Relaxed point defects in NO2 (Im-3)

Each is one defect in a periodic cell, named by the atoms that it adds and removes. Nearby atoms may have rearranged, and its site needn't be the most stable one. Unless it was free, the lattice is the bulk crystal's, which may come from another functional.

One interstitial N atom (N25O48, charge -2, atomic moments summing to 0.7 μB), loosely relaxed in r2SCAN+rVV10:
73
Lattice="-7.5997 -7.5997 0 -7.5997 0 -7.5997 0 -7.5997 -7.5997" pbc="T T T"
N -11.523 -11.473 -14.45
O -11.467 -12.607 -13.993
O -11.516 -10.376 -13.917
N -9.388 -9.939 -13.012
O -7.498 -8.432 -12.795
O -7.587 -6.22 -12.62
O -13.804 -11.34 -12.497
N -7.534 -7.369 -12.23
O -10.324 -13.917 -11.468
N -11.432 -14.375 -11.418
O -12.531 -13.887 -11.386
N -14.318 -11.39 -11.416
O -12.581 -8.905 -11.331
N -11.461 -8.451 -11.19
N -8.553 -12.025 -11.111
O -10.394 -8.955 -10.928
N -7.603 -7.508 -10.507
O -13.901 -11.454 -10.293
O -9.026 -11.425 -10.221
O -6.312 -11.196 -10.081
O -7.624 -8.649 -10.129
O -7.591 -6.444 -9.943
O -11.47 -12.501 -8.919
O -11.528 -10.292 -8.893
O -2.482 -7.545 -8.854
O -5.17 -7.611 -8.715
O -12.697 -7.524 -8.672
O -9.987 -7.518 -8.614
N -11.504 -11.401 -8.432
O -8.691 -2.409 -7.947
O -8.724 -12.719 -7.694
O -8.759 -10.013 -7.661
N -2.895 -7.54 -7.72
O -8.709 -5.087 -7.651
N -7.601 -2.895 -7.748
O -6.518 -12.705 -7.568
N -7.622 -12.24 -7.637
N -7.644 -10.46 -7.62
O -6.551 -9.976 -7.555
N -12.251 -7.562 -7.559
N -4.648 -7.604 -7.63
N -7.605 -4.593 -7.591
O -6.49 -2.416 -7.646
N -10.475 -7.572 -7.522
O -6.495 -5.063 -7.488
N -3.841 -3.807 -6.668
O -2.363 -7.545 -6.643
O -12.74 -7.574 -6.463
O -5.066 -7.598 -6.503
O -10.034 -7.66 -6.407
O -3.785 -4.912 -6.205
O -3.87 -2.699 -6.203
O -8.735 -3.313 -5.441
O -7.588 -8.773 -5.19
O -7.482 -6.563 -5.183
O -1.33 -3.712 -5.009
N -7.537 -7.665 -4.718
O -6.121 -3.929 -4.634
O -4.848 -6.249 -3.898
N -0.906 -3.786 -3.887
N -3.764 -6.774 -3.825
O -2.63 -6.345 -3.827
O -4.955 -1.413 -3.791
O -2.741 -1.429 -3.817
N -3.848 -0.961 -3.804
N -6.744 -3.905 -3.587
N -7.504 -7.708 -2.957
O -1.414 -3.857 -2.807
O -7.628 -8.823 -2.518
O -7.44 -6.624 -2.44
O -3.808 -4.878 -1.464
O -3.789 -2.668 -1.366
N -3.788 -3.795 -0.93

One interstitial O atom (N24O49, charge +2), loosely relaxed in r2SCAN+rVV10:
73
Lattice="-7.5997 -7.5997 0 -7.5997 0 -7.5997 0 -7.5997 -7.5997" pbc="T T T"
N -11.469 -11.409 -14.299
O -11.491 -12.517 -13.842
O -11.436 -10.304 -13.834
O -7.702 -6.556 -12.708
O -8.984 -11.356 -12.609
O -7.558 -8.761 -12.613
O -13.895 -11.445 -12.458
N -7.624 -7.632 -12.197
N -8.501 -11.384 -11.511
N -11.462 -14.307 -11.408
O -12.597 -13.916 -11.429
O -10.391 -13.773 -11.402
O -12.443 -9.01 -11.437
O -10.236 -8.896 -11.377
N -11.365 -8.488 -11.407
N -14.29 -11.435 -11.33
O -8.934 -11.39 -10.398
N -7.637 -7.603 -10.377
O -13.759 -11.469 -10.254
O -7.699 -6.478 -9.981
O -7.581 -8.693 -9.906
O -11.347 -12.544 -8.973
O -11.263 -10.332 -9.006
O -12.545 -7.569 -8.843
O -5.304 -7.538 -8.736
O -2.594 -7.668 -8.632
O -9.884 -7.607 -8.571
N -11.301 -11.431 -8.531
O -14.914 -7.917 -7.887
O -6.334 -2.561 -7.81
N -12.216 -7.614 -7.694
O -6.565 -5.386 -7.655
O -6.528 -12.87 -7.632
O -8.74 -12.822 -7.596
N -7.624 -12.384 -7.612
N -7.583 -10.578 -7.601
O -8.679 -10.1 -7.571
O -6.469 -10.143 -7.626
N -4.886 -7.573 -7.617
N -7.653 -4.96 -7.567
N -10.419 -7.615 -7.505
N -3.09 -7.601 -7.545
O -8.799 -5.185 -7.543
N -7.365 -2.83 -7.439
O -8.158 -0.923 -7.289
N -3.732 -3.808 -6.72
O -12.805 -7.675 -6.645
O -5.368 -7.539 -6.525
O -10.061 -7.628 -6.367
O -2.683 -7.559 -6.42
O -3.734 -2.694 -6.273
O -3.782 -4.907 -6.246
O -7.598 -8.695 -5.273
O -7.722 -6.48 -5.225
O -6.257 -3.816 -5.087
N -7.646 -7.599 -4.818
O -1.424 -3.765 -4.679
N -6.701 -3.814 -3.965
O -4.992 -6.285 -3.865
N -3.866 -6.695 -3.807
O -4.836 -1.43 -3.815
N -3.764 -0.897 -3.782
O -2.787 -6.18 -3.744
O -2.631 -1.291 -3.74
N -0.888 -3.772 -3.612
N -7.595 -7.621 -2.989
O -6.211 -3.84 -2.876
O -7.481 -8.739 -2.566
O -7.671 -6.537 -2.495
O -1.278 -3.737 -2.474
O -3.854 -4.892 -1.377
O -3.823 -2.679 -1.357
N -3.856 -3.789 -0.908

One interstitial O atom (N24O49, charge +4, atomic moments summing to 1.6 μB), loosely relaxed in r2SCAN+rVV10:
73
Lattice="-7.5997 -7.5997 0 -7.5997 0 -7.5997 0 -7.5997 -7.5997" pbc="T T T"
N -11.482 -11.28 -14.392
O -11.47 -12.355 -13.862
O -7.62 -8.683 -12.894
O -7.616 -6.483 -12.678
O -13.838 -11.315 -12.545
O -8.923 -11.311 -12.45
N -7.616 -7.625 -12.326
O -10.067 -11.105 -12.121
N -11.415 -14.239 -11.445
O -12.514 -13.779 -11.448
O -10.298 -13.799 -11.418
N -14.248 -11.38 -11.428
O -12.503 -8.894 -11.44
O -10.287 -8.799 -11.423
N -11.419 -8.396 -11.429
N -8.219 -11.963 -10.489
N -7.605 -7.825 -10.546
O -13.812 -11.442 -10.322
O -7.587 -8.976 -10.185
O -9.196 -11.837 -9.965
O -7.611 -6.777 -9.972
O -11.421 -10.377 -9.078
O -11.511 -12.579 -8.908
O -5.255 -7.654 -8.761
O -12.813 -7.642 -8.771
O -9.981 -7.6 -8.745
O -2.413 -7.577 -8.741
N -11.469 -11.441 -8.53
N -7.655 -2.871 -7.672
O -6.55 -2.401 -7.695
O -6.462 -12.737 -7.573
N -7.627 -10.489 -7.572
O -8.742 -10.048 -7.575
O -6.531 -10.008 -7.637
N -12.464 -7.595 -7.646
N -4.91 -7.574 -7.639
N -2.782 -7.562 -7.623
N -10.35 -7.539 -7.629
O -8.736 -5.14 -7.608
O -6.521 -5.113 -7.614
N -7.635 -4.666 -7.633
O -8.766 -2.419 -7.647
O -8.671 -12.791 -7.452
N -7.577 -12.298 -7.508
N -3.824 -3.716 -6.769
O -12.84 -7.567 -6.529
O -10 -7.463 -6.506
O -5.278 -7.497 -6.525
O -2.428 -7.541 -6.501
O -3.96 -10.147 -6.407
O -3.807 -2.58 -6.374
O -3.849 -4.784 -6.222
O -7.618 -8.445 -5.273
O -6.031 -3.518 -5.07
O -7.612 -6.249 -5.007
O -1.399 -3.735 -4.913
N -7.621 -7.406 -4.687
N -5.777 -3.523 -3.958
O -4.923 -1.281 -3.916
O -2.71 -1.314 -3.88
N -3.801 -0.829 -3.886
N -3.837 -6.584 -3.837
O -4.963 -6.155 -3.834
O -2.748 -6.098 -3.849
N -0.954 -3.796 -3.809
N -7.63 -7.645 -2.908
O -5.613 -3.666 -2.839
O -1.36 -3.862 -2.691
O -7.627 -8.796 -2.591
O -7.629 -6.623 -2.262
O -3.687 -2.686 -1.467
O -3.738 -4.894 -1.361
N -3.731 -3.767 -0.947

One interstitial O atom (N24O49, charge -2), loosely relaxed in r2SCAN+rVV10:
73
Lattice="-7.5997 -7.5997 0 -7.5997 0 -7.5997 0 -7.5997 -7.5997" pbc="T T T"
N -11.504 -11.435 -14.37
O -11.379 -12.554 -13.901
O -11.519 -10.325 -13.905
O -9.503 -9.501 -13.293
O -7.481 -8.683 -12.688
O -7.626 -6.455 -12.708
O -13.84 -11.448 -12.555
O -8.897 -11.507 -12.49
N -7.497 -7.57 -12.229
N -11.36 -14.302 -11.359
O -12.469 -13.848 -11.352
O -10.259 -13.831 -11.367
N -8.442 -11.506 -11.375
N -14.304 -11.449 -11.45
O -12.545 -8.905 -11.411
O -10.316 -8.891 -11.278
N -11.427 -8.429 -11.292
N -7.629 -7.572 -10.497
O -13.842 -11.463 -10.345
O -8.92 -11.383 -10.259
O -7.606 -8.671 -10.001
O -7.65 -6.466 -10.01
O -11.442 -12.459 -8.952
O -11.447 -10.249 -8.957
O -5.182 -7.62 -8.734
O -2.485 -7.613 -8.739
O -12.759 -7.529 -8.659
O -10.042 -7.573 -8.644
N -11.444 -11.353 -8.491
O -6.53 -12.749 -7.65
N -7.583 -2.965 -7.704
O -8.698 -2.51 -7.712
O -8.74 -12.767 -7.634
N -7.639 -12.295 -7.642
N -7.659 -10.505 -7.629
O -8.77 -10.051 -7.601
O -6.561 -10.03 -7.635
N -4.693 -7.615 -7.629
N -12.297 -7.548 -7.553
N -2.961 -7.492 -7.622
O -8.667 -5.191 -7.59
O -6.462 -5.174 -7.565
N -7.57 -4.691 -7.573
O -6.468 -2.482 -7.592
N -10.507 -7.574 -7.542
N -3.83 -3.732 -6.701
O -5.185 -7.594 -6.528
O -2.503 -7.49 -6.509
O -12.762 -7.555 -6.449
O -10.044 -7.61 -6.435
O -3.83 -4.833 -6.233
O -3.809 -2.623 -6.241
O -7.593 -8.768 -5.157
O -7.565 -6.558 -5.167
O -1.356 -3.788 -4.962
O -6.216 -3.801 -4.869
N -7.57 -7.659 -4.698
N -0.894 -3.821 -3.854
N -3.831 -6.704 -3.825
O -4.935 -6.213 -3.837
O -2.73 -6.211 -3.805
N -6.712 -3.78 -3.77
O -4.84 -1.367 -3.76
O -2.631 -1.347 -3.799
N -3.742 -0.892 -3.769
N -7.561 -7.649 -2.908
O -1.36 -3.817 -2.752
O -6.226 -3.773 -2.663
O -7.564 -8.751 -2.439
O -7.56 -6.542 -2.449
O -3.746 -4.915 -1.396
O -3.796 -2.711 -1.39
N -3.77 -3.813 -0.901

One interstitial O atom (N24O49, charge -4, atomic moments summing to 1.7 μB), loosely relaxed in r2SCAN+rVV10:
73
Lattice="-7.5997 -7.5997 0 -7.5997 0 -7.5997 0 -7.5997 -7.5997" pbc="T T T"
N -11.548 -11.395 -14.372
O -11.39 -12.502 -13.894
O -9.502 -9.497 -13.295
O -7.415 -8.722 -12.677
O -7.612 -6.505 -12.712
O -8.886 -11.57 -12.511
O -13.856 -11.466 -12.526
N -7.454 -7.607 -12.224
N -11.384 -14.372 -11.398
O -12.499 -13.897 -11.381
O -10.278 -13.881 -11.437
N -8.428 -11.547 -11.398
N -14.347 -11.439 -11.415
O -12.511 -8.907 -11.404
N -11.405 -8.42 -11.258
O -10.291 -8.877 -11.227
N -7.594 -7.602 -10.487
O -13.857 -11.469 -10.303
O -8.911 -11.4 -10.289
O -7.575 -8.703 -9.995
O -7.622 -6.496 -10.001
O -11.439 -12.485 -8.956
O -11.424 -10.268 -8.975
O -10.085 -7.578 -8.689
O -5.202 -7.592 -8.708
O -2.494 -7.595 -8.714
O -12.744 -7.543 -8.695
N -11.398 -11.372 -8.483
O -8.72 -2.524 -7.765
O -6.531 -10.039 -7.653
N -7.604 -2.975 -7.738
O -8.724 -12.712 -7.555
O -6.501 -12.694 -7.613
N -7.617 -12.217 -7.597
N -7.636 -10.536 -7.598
O -8.752 -10.061 -7.592
N -12.263 -7.563 -7.583
N -10.566 -7.567 -7.577
N -4.712 -7.577 -7.604
N -2.977 -7.45 -7.605
O -8.688 -5.204 -7.625
O -6.481 -5.187 -7.583
N -7.589 -4.705 -7.603
O -6.499 -2.482 -7.597
N -3.813 -3.756 -6.767
O -12.748 -7.555 -6.473
O -10.085 -7.605 -6.467
O -5.198 -7.554 -6.5
O -2.519 -7.426 -6.492
O -3.988 -10.283 -6.312
O -3.798 -4.861 -6.273
O -3.767 -2.641 -6.298
O -7.651 -8.761 -5.095
O -7.607 -6.539 -5.121
O -6.207 -3.845 -4.902
O -1.3 -3.776 -4.928
N -7.597 -7.645 -4.623
N -3.807 -6.689 -3.795
O -4.912 -6.201 -3.82
O -2.706 -6.196 -3.77
N -6.695 -3.819 -3.798
N -0.81 -3.826 -3.818
O -4.877 -1.365 -3.752
O -2.658 -1.345 -3.811
N -3.772 -0.872 -3.804
N -7.604 -7.621 -2.93
O -6.205 -3.8 -2.694
O -1.299 -3.795 -2.704
O -7.551 -6.506 -2.453
O -7.581 -8.726 -2.435
O -3.777 -4.885 -1.404
O -3.832 -2.679 -1.395
N -3.809 -3.783 -0.91

One interstitial O atom (N24O49, charge +1, atomic moments summing to 0.9 μB), relaxed in r2SCAN+rVV10:
73
Lattice="-7.5997 -7.5997 0 -7.5997 0 -7.5997 0 -7.5997 -7.5997" pbc="T T T"
N -11.439 -11.381 -14.3
O -11.45 -12.481 -13.823
O -11.421 -10.269 -13.85
O -7.629 -6.596 -12.693
O -8.965 -11.319 -12.61
O -13.903 -11.453 -12.479
O -7.429 -8.793 -12.546
N -7.558 -7.664 -12.155
N -8.484 -11.374 -11.511
N -11.423 -14.307 -11.412
O -12.551 -13.897 -11.403
O -10.342 -13.792 -11.435
O -12.438 -8.995 -11.448
O -10.23 -8.896 -11.426
N -11.356 -8.481 -11.428
N -14.286 -11.432 -11.346
O -8.923 -11.395 -10.399
N -7.657 -7.586 -10.398
O -13.743 -11.447 -10.275
O -8.855 -3.739 -10.079
O -7.725 -6.457 -9.992
O -7.636 -8.666 -9.887
O -11.336 -12.504 -8.977
O -11.285 -10.292 -8.998
O -12.647 -7.619 -8.726
O -9.961 -7.618 -8.674
O -5.388 -7.576 -8.739
O -2.714 -7.508 -8.703
N -11.309 -11.394 -8.525
O -6.535 -5.413 -7.676
O -6.346 -2.617 -7.709
O -8.667 -12.864 -7.575
O -6.457 -12.825 -7.642
N -7.569 -12.381 -7.607
N -7.604 -10.596 -7.599
O -8.716 -10.152 -7.562
O -6.506 -10.118 -7.632
N -12.205 -7.622 -7.61
N -10.441 -7.627 -7.577
N -4.943 -7.578 -7.628
N -3.192 -7.499 -7.604
N -7.63 -4.984 -7.591
O -7.529 -0.268 -7.646
O -8.765 -5.293 -7.536
N -7.418 -2.921 -7.517
O -8.418 -1.064 -7.448
N -3.745 -3.779 -6.721
O -12.693 -7.631 -6.513
O -10 -7.634 -6.462
O -5.41 -7.57 -6.526
O -2.746 -7.471 -6.49
O -3.777 -4.881 -6.251
O -3.763 -2.669 -6.265
O -7.605 -8.681 -5.28
O -7.679 -6.471 -5.205
O -6.248 -3.833 -5.069
N -7.63 -7.595 -4.784
O -1.413 -3.786 -4.684
N -6.692 -3.824 -3.95
N -3.838 -6.694 -3.8
O -4.964 -6.28 -3.835
O -2.756 -6.184 -3.753
O -4.817 -1.412 -3.771
O -2.608 -1.305 -3.764
N -3.736 -0.895 -3.777
N -0.871 -3.781 -3.619
N -7.579 -7.651 -3.017
O -6.207 -3.849 -2.859
O -7.501 -8.777 -2.602
O -7.631 -6.571 -2.502
O -3.811 -4.892 -1.358
O -3.796 -2.68 -1.36
N -3.82 -3.786 -0.896

One interstitial O atom (N24O49, charge -1, atomic moments summing to 0.9 μB), loosely relaxed in r2SCAN+rVV10:
73
Lattice="-7.5997 -7.5997 0 -7.5997 0 -7.5997 0 -7.5997 -7.5997" pbc="T T T"
N -11.529 -11.434 -14.375
O -11.395 -12.539 -13.9
O -9.502 -9.5 -13.295
O -7.363 -8.676 -12.671
O -7.605 -6.467 -12.704
O -13.843 -11.454 -12.547
N -7.472 -7.57 -12.225
N -11.357 -14.308 -11.365
O -12.469 -13.858 -11.363
O -10.259 -13.829 -11.365
N -8.434 -11.517 -11.372
N -14.311 -11.444 -11.445
O -12.523 -8.904 -11.396
N -11.42 -8.422 -11.269
O -10.311 -8.865 -11.174
N -7.586 -7.581 -10.473
O -13.851 -11.453 -10.338
O -8.915 -11.387 -10.27
O -7.573 -8.682 -9.994
O -7.638 -6.474 -10.002
O -11.447 -10.248 -8.958
O -11.424 -12.458 -8.941
O -5.194 -7.596 -8.732
O -2.489 -7.609 -8.724
O -12.75 -7.54 -8.663
O -10.031 -7.579 -8.647
N -11.435 -11.349 -8.485
O -8.695 -2.535 -7.819
N -7.584 -2.973 -7.728
O -8.735 -12.768 -7.633
O -6.525 -12.738 -7.637
N -7.637 -12.288 -7.634
N -7.657 -10.5 -7.625
O -8.771 -10.053 -7.603
O -6.561 -10.019 -7.634
N -12.291 -7.553 -7.555
N -4.721 -7.568 -7.626
N -2.968 -7.48 -7.621
O -8.671 -5.209 -7.62
O -6.462 -5.187 -7.582
N -7.573 -4.723 -7.619
O -6.484 -2.485 -7.604
N -10.502 -7.58 -7.547
N -3.829 -3.749 -6.695
O -5.195 -7.559 -6.522
O -12.76 -7.549 -6.453
O -2.522 -7.386 -6.513
O -10.045 -7.611 -6.437
O -4.039 -10.33 -6.324
O -3.827 -4.848 -6.221
O -3.82 -2.638 -6.243
O -7.584 -8.766 -5.157
O -7.57 -6.556 -5.176
O -1.357 -3.789 -4.962
O -8.878 -4.013 -4.881
O -6.204 -3.838 -4.879
N -7.573 -7.655 -4.703
N -0.9 -3.816 -3.853
N -3.83 -6.671 -3.779
O -4.938 -6.203 -3.82
O -2.729 -6.191 -3.777
N -6.682 -3.828 -3.777
O -4.847 -1.378 -3.764
O -2.637 -1.344 -3.797
N -3.751 -0.897 -3.774
N -7.57 -7.636 -2.914
O -1.37 -3.812 -2.752
O -6.213 -3.798 -2.669
O -7.577 -6.528 -2.457
O -7.564 -8.737 -2.441
O -3.761 -4.911 -1.402
O -3.833 -2.704 -1.402
N -3.816 -3.807 -0.927

N in place of one O atom (N25O47, charge +1), loosely relaxed in r2SCAN+rVV10:
72
Lattice="-7.5997 -7.5997 0 -7.5997 0 -7.5997 0 -7.5997 -7.5997" pbc="T T T"
N -11.416 -11.408 -14.309
O -11.426 -12.517 -13.851
O -11.414 -10.305 -13.841
O -7.578 -8.885 -12.829
N -7.606 -7.696 -12.764
N -7.634 -6.563 -12.68
O -8.984 -11.48 -12.551
O -13.865 -11.338 -12.585
N -14.327 -11.363 -11.481
N -8.507 -11.448 -11.454
N -11.538 -14.307 -11.357
O -10.449 -13.817 -11.419
O -12.353 -8.992 -11.408
N -11.267 -8.494 -11.366
O -10.144 -8.923 -11.336
O -5.057 -6.271 -11.294
O -13.864 -11.434 -10.375
O -8.954 -11.368 -10.342
O -7.587 -8.67 -9.868
N -7.613 -7.54 -9.738
O -7.636 -6.406 -9.661
O -11.397 -12.496 -8.968
O -11.413 -10.286 -8.949
O -12.688 -7.567 -8.714
O -9.969 -7.618 -8.683
O -5.271 -7.574 -8.67
O -2.554 -7.6 -8.719
N -11.41 -11.395 -8.493
N -7.623 -10.603 -7.652
O -8.729 -10.131 -7.678
O -6.524 -10.117 -7.71
O -6.511 -2.335 -7.66
O -8.714 -12.843 -7.562
O -6.5 -12.829 -7.587
N -7.61 -12.383 -7.589
N -12.243 -7.595 -7.606
N -10.459 -7.622 -7.577
N -4.776 -7.59 -7.567
N -2.995 -7.61 -7.608
O -8.715 -5.045 -7.625
O -6.509 -5.041 -7.645
N -7.613 -4.561 -7.611
N -7.617 -2.786 -7.635
O -8.725 -2.337 -7.632
N -3.823 -3.812 -6.704
O -12.699 -7.606 -6.5
O -9.994 -7.65 -6.477
O -5.235 -7.591 -6.464
O -2.529 -7.633 -6.506
O -3.795 -4.922 -6.251
O -3.861 -2.711 -6.232
O -7.583 -8.717 -5.188
O -7.639 -6.507 -5.206
O -6.247 -3.935 -4.965
O -1.405 -3.683 -4.956
N -7.613 -7.608 -4.733
N -6.71 -3.881 -3.863
N -0.922 -3.729 -3.862
N -3.717 -6.706 -3.758
O -4.829 -6.266 -3.809
O -2.794 -1.34 -3.817
N -3.904 -0.895 -3.767
O -2.621 -6.216 -3.702
O -5.003 -1.378 -3.725
N -7.62 -7.596 -2.947
O -6.25 -3.834 -2.755
O -1.365 -3.773 -2.746
O -7.594 -8.699 -2.477
O -7.65 -6.489 -2.489
O -3.793 -4.903 -1.367
O -3.816 -2.692 -1.358
N -3.808 -3.799 -0.898

N in place of one O atom (N25O47, charge -1), loosely relaxed in r2SCAN+rVV10:
72
Lattice="-7.5997 -7.5997 0 -7.5997 0 -7.5997 0 -7.5997 -7.5997" pbc="T T T"
N -11.411 -11.408 -14.289
O -11.384 -12.512 -13.824
O -11.436 -10.302 -13.826
O -7.533 -8.732 -13.019
N -7.615 -7.545 -12.954
N -7.698 -6.413 -12.961
O -13.88 -11.447 -12.452
O -8.937 -11.25 -12.437
N -11.396 -14.291 -11.413
O -12.506 -13.844 -11.425
O -10.295 -13.811 -11.401
O -12.526 -8.976 -11.403
O -10.314 -8.937 -11.405
N -11.425 -8.495 -11.408
N -14.344 -11.471 -11.344
N -8.479 -11.299 -11.326
N -7.598 -7.685 -10.438
O -13.871 -11.483 -10.24
O -8.96 -11.364 -10.227
O -7.555 -8.766 -9.818
O -7.663 -6.606 -9.819
O -11.399 -12.517 -8.953
O -11.437 -10.307 -8.967
O -10.016 -7.674 -8.724
O -12.739 -7.58 -8.731
O -5.203 -7.56 -8.727
O -2.481 -7.631 -8.728
N -11.419 -11.409 -8.498
O -8.724 -12.72 -7.662
N -7.627 -2.963 -7.653
O -8.736 -2.496 -7.65
O -6.525 -2.483 -7.671
O -6.514 -12.728 -7.631
N -7.618 -12.248 -7.645
N -12.271 -7.573 -7.624
N -10.48 -7.636 -7.625
N -4.745 -7.587 -7.625
N -2.955 -7.644 -7.624
N -7.618 -10.483 -7.527
O -8.723 -10.018 -7.537
O -6.51 -10.023 -7.522
O -8.704 -5.207 -7.537
O -6.492 -5.188 -7.537
N -7.602 -4.734 -7.54
N -3.818 -3.804 -6.708
O -2.485 -7.674 -6.52
O -12.748 -7.551 -6.523
O -10.035 -7.635 -6.51
O -5.196 -7.583 -6.513
O -3.841 -2.696 -6.25
O -3.796 -4.906 -6.237
O -7.585 -8.682 -5.152
O -7.635 -6.472 -5.131
O -1.39 -3.776 -4.844
O -6.25 -3.711 -4.836
N -7.611 -7.582 -4.68
N -3.867 -6.702 -3.816
O -4.986 -6.263 -3.825
O -2.775 -6.214 -3.81
O -4.861 -1.369 -3.817
O -2.65 -1.327 -3.79
N -3.768 -0.884 -3.805
N -0.916 -3.838 -3.742
N -6.714 -3.735 -3.727
N -7.614 -7.606 -2.892
O -6.242 -3.833 -2.628
O -1.377 -3.835 -2.634
O -7.594 -8.716 -2.438
O -7.637 -6.506 -2.415
O -3.799 -4.909 -1.339
O -3.833 -2.698 -1.346
N -3.815 -3.802 -0.879

N in place of one O atom (N25O47, charge -3, atomic moments summing to 1.5 μB), loosely relaxed in r2SCAN+rVV10:
72
Lattice="-7.5997 -7.5997 0 -7.5997 0 -7.5997 0 -7.5997 -7.5997" pbc="T T T"
N -11.403 -11.402 -14.372
O -11.409 -12.515 -13.866
O -11.393 -10.285 -13.874
O -7.547 -8.738 -13.053
N -7.617 -7.549 -12.991
N -7.685 -6.419 -12.973
O -13.874 -11.411 -12.482
O -8.955 -11.266 -12.425
O -12.534 -13.848 -11.454
N -11.426 -14.297 -11.42
O -10.327 -13.815 -11.395
N -14.328 -11.419 -11.366
O -12.521 -8.95 -11.403
O -10.311 -8.93 -11.408
N -11.418 -8.476 -11.416
N -8.491 -11.33 -11.318
N -7.606 -7.718 -10.438
O -13.837 -11.449 -10.27
O -8.964 -11.411 -10.22
O -7.566 -8.83 -9.845
O -7.651 -6.649 -9.781
O -11.408 -12.508 -8.942
O -11.384 -10.278 -8.93
O -10.066 -7.707 -8.732
O -2.471 -7.666 -8.712
O -12.76 -7.546 -8.723
O -5.157 -7.543 -8.744
N -11.44 -11.396 -8.438
O -8.709 -2.513 -7.655
O -6.5 -2.524 -7.671
O -8.723 -12.7 -7.647
O -6.517 -12.71 -7.629
N -7.618 -12.228 -7.639
N -12.27 -7.578 -7.622
N -10.524 -7.642 -7.627
N -4.711 -7.589 -7.633
N -2.965 -7.648 -7.613
N -7.607 -2.994 -7.641
N -7.612 -10.45 -7.537
O -8.715 -9.988 -7.533
O -6.508 -9.992 -7.528
O -8.719 -5.226 -7.502
O -6.509 -5.227 -7.519
N -7.613 -4.765 -7.53
N -3.786 -3.811 -6.797
O -10.055 -7.66 -6.518
O -2.504 -7.707 -6.499
O -5.188 -7.563 -6.529
O -12.739 -7.522 -6.512
O -3.838 -4.93 -6.303
O -3.832 -2.698 -6.293
O -7.589 -8.658 -5.109
O -7.611 -6.429 -5.042
O -6.265 -3.715 -4.838
O -1.379 -3.745 -4.834
N -7.648 -7.56 -4.58
N -3.844 -6.684 -3.824
O -4.96 -6.24 -3.83
O -2.75 -6.198 -3.82
O -4.884 -1.38 -3.835
O -2.678 -1.333 -3.768
N -3.793 -0.892 -3.806
N -6.718 -3.756 -3.726
N -0.889 -3.808 -3.736
N -7.601 -7.604 -2.933
O -6.239 -3.865 -2.633
O -1.341 -3.798 -2.622
O -7.634 -8.733 -2.469
O -7.652 -6.505 -2.404
O -3.813 -4.928 -1.295
O -3.803 -2.697 -1.303
N -3.804 -3.811 -0.797

O in place of one N atom (N23O49, charge -1), loosely relaxed in r2SCAN+rVV10:
72
Lattice="-7.5997 -7.5997 0 -7.5997 0 -7.5997 0 -7.5997 -7.5997" pbc="T T T"
N -11.394 -11.353 -14.304
O -11.367 -12.453 -13.836
O -11.428 -10.241 -13.847
O -7.657 -8.725 -12.779
O -7.675 -6.514 -12.789
O -13.848 -11.436 -12.527
O -8.965 -11.38 -12.499
N -7.643 -7.618 -12.322
N -11.415 -14.316 -11.478
O -12.523 -13.859 -11.458
O -10.313 -13.844 -11.47
N -14.304 -11.42 -11.418
N -8.497 -11.393 -11.395
O -12.515 -8.966 -11.385
O -10.306 -8.95 -11.33
N -11.415 -8.494 -11.332
N -7.545 -7.603 -10.536
O -13.833 -11.423 -10.316
O -8.957 -11.386 -10.288
O -7.516 -8.706 -10.066
O -7.545 -6.495 -10.077
O -11.406 -12.501 -8.954
O -11.388 -10.286 -8.949
O -12.839 -7.752 -8.754
O -9.737 -7.616 -8.677
O -5.169 -7.569 -8.716
O -2.455 -7.604 -8.698
N -11.402 -11.39 -8.489
O -8.742 -12.763 -7.598
O -6.53 -12.794 -7.611
N -7.627 -12.317 -7.604
N -7.593 -10.528 -7.595
O -8.695 -10.059 -7.585
O -6.483 -10.07 -7.6
N -10.299 -7.673 -7.593
N -4.708 -7.575 -7.61
N -2.92 -7.594 -7.594
O -12.377 -7.218 -7.636
O -8.724 -5.201 -7.595
O -6.515 -5.202 -7.604
N -7.622 -4.733 -7.599
N -7.612 -2.93 -7.599
O -8.722 -2.465 -7.595
O -6.509 -2.473 -7.6
N -3.808 -3.789 -6.707
O -12.877 -7.699 -6.515
O -9.771 -7.609 -6.492
O -5.172 -7.568 -6.505
O -2.458 -7.603 -6.488
O -3.811 -4.897 -6.237
O -3.806 -2.683 -6.249
O -7.515 -8.716 -5.133
O -7.542 -6.505 -5.123
O -6.247 -3.822 -4.898
O -1.364 -3.792 -4.9
N -7.544 -7.612 -4.663
O -2.708 -1.352 -3.864
N -3.817 -0.897 -3.876
O -4.933 -6.249 -3.759
N -6.706 -3.817 -3.792
N -0.895 -3.795 -3.797
O -4.918 -1.371 -3.845
N -3.829 -6.713 -3.722
O -2.724 -6.247 -3.712
N -7.641 -7.603 -2.877
O -6.241 -3.829 -2.687
O -1.353 -3.778 -2.69
O -7.658 -8.71 -2.419
O -7.676 -6.499 -2.412
O -3.758 -4.83 -1.365
O -3.822 -2.619 -1.359
N -3.791 -3.73 -0.899
